Relaxed point defects in HfCoGe2 (Pbam)

Each is one defect in a periodic cell, named by the atoms that it adds and removes. Nearby atoms may have rearranged, and its site needn't be the most stable one. Unless it was free, the lattice is the bulk crystal's, which may come from another functional.

Sb in place of one Hf atom (Co24Ge48Hf23Sb), relaxed in r2SCAN:
96
Lattice="9.1472 0 7.8043 0 -10.1569 -7.8043 18.2944 -20.3138 -15.6087" pbc="T T T"
Ge 19.713 -28.648 -20.688
Ge 17.872 -26.587 -19.498
Co 22.051 -27.961 -17.557
Hf 24.459 -29.948 -17.536
Hf 19.885 -25.915 -17.534
Hf 16.7 -24.867 -17.527
Ge 26.307 -29.409 -15.608
Hf 24.417 -27.239 -15.608
Ge 21.727 -26.446 -15.607
Ge 18.666 -24.186 -15.607
Hf 16.764 -22.126 -15.608
Ge 14.091 -21.502 -15.608
Co 22.859 -25.384 -13.696
Co 18.258 -20.342 -13.657
Hf 15.312 -19.791 -13.679
Co 12.904 -17.804 -13.658
Co 26.561 -27.877 -13.632
Co 19.122 -22.907 -13.642
Ge 10.615 -18.493 -12.957
Ge 21.401 -23.57 -12.921
Ge 16.817 -22.149 -12.918
Ge 15.168 -17.042 -12.922
Ge 23.988 -24.36 -11.716
Ge 23.261 -21.507 -11.705
Ge 19.416 -21.353 -11.707
Ge 17.175 -19.283 -11.701
Ge 13.306 -19.097 -11.7
Ge 8.725 -16.43 -11.718
Ge 12.597 -16.266 -11.701
Ge 21.406 -23.577 -10.487
Ge 19.763 -18.493 -10.454
Ge 15.181 -17.055 -10.489
Co 13.744 -15.222 -9.76
Co 23.697 -22.81 -9.75
Hf 21.278 -20.829 -9.728
Co 18.296 -20.323 -9.727
Hf 15.334 -19.806 -9.747
Co 12.88 -17.815 -9.737
Co 17.454 -17.738 -9.741
Hf 10.746 -15.758 -9.706
Hf 7.554 -14.714 -9.719
Co 9.99 -12.737 -9.748
Ge 17.164 -19.272 -7.803
Ge 22.501 -19.11 -7.803
Hf 19.832 -18.472 -7.803
Hf 15.292 -17.059 -7.803
Ge 17.938 -16.425 -7.803
Ge 12.686 -16.16 -7.804
Ge 14.854 -14.176 -7.803
Ge 9.503 -14.026 -7.803
Hf 12.175 -13.36 -7.803
Hf 7.611 -11.988 -7.803
Ge 4.941 -11.374 -7.803
Ge 10.285 -11.201 -7.803
Co 17.453 -17.738 -5.866
Hf 19.885 -15.758 -5.877
Hf 16.7 -14.71 -5.884
Co 9.99 -12.737 -5.859
Co 14.55 -12.654 -5.857
Hf 12.13 -10.673 -5.878
Co 9.149 -10.166 -5.88
Hf 6.187 -9.65 -5.86
Co 3.732 -7.658 -5.87
Co 13.743 -15.222 -5.847
Ge 12.259 -13.42 -5.12
Ge 7.689 -11.99 -5.121
Ge 6.033 -6.898 -5.118
Ge 14.84 -14.204 -3.891
Ge 18.706 -14.046 -3.888
Ge 14.114 -11.35 -3.902
Ge 10.269 -11.196 -3.9
Ge 8.028 -9.126 -3.906
Ge 4.158 -8.94 -3.907
Ge 3.45 -6.109 -3.906
Ge 12.254 -13.413 -2.685
Ge 16.837 -11.989 -2.681
Ge 10.567 -8.334 -2.723
Ge 6.021 -6.886 -2.685
Co 14.548 -12.652 -1.954
Co 9.112 -10.185 -1.95
Co 8.267 -7.564 -1.975
Co 0.828 -2.594 -1.964
Hf 12.125 -10.678 -1.921
Co 4.565 -5.071 -1.911
Ge 13.533 -8.967 0.001
Sb 10.93 -8.317 0.002
Ge 8.761 -6.265 0.001
Ge 5.713 -4.028 0.001
Hf 3.048 -3.257 0.001
Ge 1.122 -1.123 0.001
Hf 10.746 -5.601 1.903
Hf 7.554 -4.557 1.916
Hf 2.978 -0.521 1.922
Co 5.401 -2.495 1.956
Ge 9.559 -3.889 3.89
Ge 7.67 -1.835 5.116

Sb in place of one Co atom (Co23Ge48Hf24Sb, net moment 1.7 μB), relaxed in r2SCAN:
96
Lattice="9.1472 0 7.8043 0 -10.1569 -7.8043 18.2944 -20.3138 -15.6087" pbc="T T T"
Ge 17.899 -26.554 -19.506
Hf 24.442 -29.959 -17.566
Co 22.037 -27.972 -17.564
Hf 19.895 -25.928 -17.548
Hf 16.705 -24.86 -17.521
Hf 24.382 -27.196 -15.611
Ge 21.725 -26.452 -15.61
Ge 18.676 -24.209 -15.624
Hf 16.773 -22.135 -15.598
Ge 14.105 -21.513 -15.606
Co 22.872 -25.391 -13.687
Hf 15.309 -19.796 -13.683
Co 12.892 -17.809 -13.658
Co 26.585 -27.838 -13.642
Co 19.155 -22.949 -13.64
Sb 18.297 -20.311 -13.606
Ge 21.433 -23.593 -12.923
Ge 16.603 -22.388 -12.856
Ge 10.613 -18.491 -12.921
Ge 15.162 -17.032 -12.923
Ge 23.993 -24.358 -11.703
Ge 23.277 -21.524 -11.716
Ge 13.318 -19.101 -11.716
Ge 8.743 -16.443 -11.736
Ge 12.601 -16.266 -11.703
Ge 19.567 -21.567 -11.572
Ge 17.028 -19.059 -11.57
Ge 21.419 -23.589 -10.478
Ge 19.742 -18.535 -10.479
Ge 15.176 -17.036 -10.478
Co 23.694 -22.81 -9.76
Co 18.296 -20.312 -9.759
Co 12.901 -17.814 -9.761
Hf 21.315 -20.825 -9.696
Hf 15.279 -19.8 -9.695
Co 17.474 -17.685 -9.723
Hf 10.742 -15.765 -9.716
Co 13.724 -15.234 -9.711
Hf 7.552 -14.698 -9.743
Co 9.972 -12.781 -9.722
Ge 17.162 -19.267 -7.812
Ge 22.513 -19.106 -7.799
Hf 19.836 -18.479 -7.802
Hf 15.257 -17.073 -7.796
Ge 17.938 -16.44 -7.793
Ge 12.59 -16.293 -7.8
Ge 14.857 -14.175 -7.8
Ge 9.508 -14.028 -7.794
Hf 12.19 -13.395 -7.797
Hf 7.611 -11.989 -7.801
Ge 4.934 -11.362 -7.799
Ge 10.285 -11.201 -7.812
Co 17.461 -17.754 -5.864
Hf 19.894 -15.754 -5.883
Co 13.723 -15.233 -5.87
Hf 16.705 -14.775 -5.914
Co 9.986 -12.715 -5.863
Co 14.434 -12.679 -5.867
Hf 12.126 -10.662 -5.888
Co 9.15 -10.156 -5.88
Hf 6.173 -9.648 -5.887
Ge 12.242 -13.406 -5.11
Ge 7.686 -11.977 -5.116
Ge 1.699 -8.08 -5.052
Ge 6.058 -6.904 -5.11
Ge 14.825 -14.23 -3.921
Ge 18.693 -14.073 -3.894
Ge 14.092 -11.353 -3.911
Ge 10.264 -11.182 -3.906
Ge 8.035 -9.128 -3.906
Ge 4.207 -8.959 -3.91
Ge 3.475 -6.08 -3.92
Ge 12.256 -13.415 -2.683
Ge 16.851 -11.933 -2.674
Ge 10.613 -8.336 -2.679
Ge 6.044 -6.896 -2.684
Co 14.557 -12.653 -1.955
Hf 12.152 -10.665 -1.957
Co 8.335 -7.521 -2.004
Co 0.817 -2.63 -2.004
Co 9.15 -10.154 -1.902
Co 4.577 -5.076 -1.908
Ge 7.958 -8.957 -0.137
Ge 1.193 -1.196 -0.135
Ge 13.342 -8.955 0.002
Hf 10.673 -8.332 0.01
Ge 8.769 -6.259 -0.013
Ge 5.722 -4.015 -0.001
Hf 3.063 -3.272 -0.002
Co 13.013 -7.631 1.936
Hf 10.743 -5.535 1.891
Hf 7.553 -4.556 1.922
Hf 2.99 -0.515 1.926
Co 5.406 -2.502 1.951
Ge 9.557 -3.869 3.874
Ge 7.687 -1.818 5.126

Sb in place of one Ge atom (Co24Ge47Hf24Sb), relaxed in r2SCAN:
96
Lattice="9.1472 0 7.8043 0 -10.1569 -7.8043 18.2944 -20.3138 -15.6087" pbc="T T T"
Ge 19.759 -28.652 -20.727
Ge 17.88 -26.62 -19.511
Co 22.032 -27.967 -17.561
Hf 24.458 -29.942 -17.535
Hf 19.887 -25.918 -17.529
Hf 16.702 -24.875 -17.53
Ge 26.294 -29.409 -15.597
Hf 24.403 -27.226 -15.609
Ge 21.728 -26.443 -15.607
Ge 18.663 -24.203 -15.59
Hf 16.77 -22.152 -15.604
Ge 14.107 -21.514 -15.622
Co 26.611 -27.894 -13.661
Co 22.867 -25.398 -13.687
Co 19.135 -22.886 -13.657
Co 18.299 -20.313 -13.684
Hf 15.315 -19.79 -13.685
Co 12.887 -17.815 -13.66
Ge 21.403 -23.576 -12.921
Ge 16.835 -22.131 -12.923
Ge 10.612 -18.478 -12.932
Ge 15.185 -17.056 -12.924
Ge 23.984 -24.365 -11.706
Ge 23.267 -21.516 -11.706
Ge 19.419 -21.346 -11.706
Ge 17.179 -19.288 -11.706
Ge 13.326 -19.112 -11.706
Ge 8.747 -16.423 -11.706
Ge 12.602 -16.271 -11.706
Ge 21.403 -23.576 -10.492
Ge 25.932 -22.142 -10.481
Ge 19.759 -18.496 -10.491
Ge 15.185 -17.056 -10.489
Co 23.68 -22.825 -9.756
Co 12.887 -17.815 -9.753
Co 17.464 -17.737 -9.752
Co 9.988 -12.729 -9.756
Hf 21.279 -20.834 -9.728
Co 18.299 -20.313 -9.729
Hf 15.315 -19.79 -9.728
Hf 10.739 -15.754 -9.73
Co 13.72 -15.241 -9.726
Hf 7.555 -14.711 -9.73
Ge 17.147 -19.252 -7.816
Ge 22.507 -19.106 -7.813
Hf 19.831 -18.476 -7.811
Hf 15.255 -17.069 -7.804
Ge 17.926 -16.436 -7.804
Ge 12.581 -16.286 -7.806
Ge 14.862 -14.183 -7.807
Ge 9.516 -14.046 -7.823
Hf 12.189 -13.398 -7.812
Hf 7.622 -11.995 -7.809
Ge 4.96 -11.357 -7.791
Ge 10.29 -11.212 -7.807
Co 17.461 -17.728 -5.853
Hf 19.886 -15.754 -5.879
Co 13.726 -15.236 -5.888
Hf 16.702 -14.711 -5.879
Co 9.969 -12.78 -5.877
Co 14.558 -12.654 -5.857
Hf 12.18 -10.668 -5.937
Co 9.111 -10.143 -5.928
Hf 6.163 -9.628 -5.878
Co 3.737 -7.653 -5.852
Ge 12.271 -13.425 -5.127
Ge 7.637 -11.985 -5.128
Ge 6.035 -6.89 -5.119
Ge 14.841 -14.2 -3.902
Ge 18.699 -14.026 -3.902
Ge 14.132 -11.355 -3.902
Sb 10.267 -11.185 -3.902
Ge 7.992 -9.066 -3.902
Ge 4.172 -8.955 -3.902
Ge 3.458 -6.108 -3.902
Ge 12.271 -13.425 -2.677
Ge 16.835 -11.974 -2.686
Ge 10.612 -8.321 -2.677
Ge 6.035 -6.89 -2.685
Co 8.313 -7.571 -1.951
Co 14.558 -12.654 -1.947
Hf 12.18 -10.668 -1.867
Co 9.111 -10.143 -1.877
Co 4.578 -5.079 -1.916
Co 0.821 -2.623 -1.928
Ge 13.36 -8.949 0.009
Hf 10.683 -8.319 0.007
Ge 8.778 -6.279 0
Ge 5.715 -4.026 0.003
Hf 3.042 -3.241 0.008
Ge 1.143 -1.055 0.003
Hf 10.74 -5.604 1.921
Hf 7.555 -4.561 1.922
Hf 2.985 -0.52 1.923
Co 5.385 -2.511 1.951
Ge 9.541 -3.932 3.902
